Relaxed crystal structures

DyMgCo (Cmcm), relaxed in r2SCAN:
{"group": "Cmcm", "cell": {"a": 3.903, "b": 17.512, "c": 3.804}, "sites": [["Dy", "4c", 0, 0.0883, 0.25], ["Mg", "4c", 0, 0.2969, 0.25], ["Co", "4c", 0, 0.467, 0.25]]}
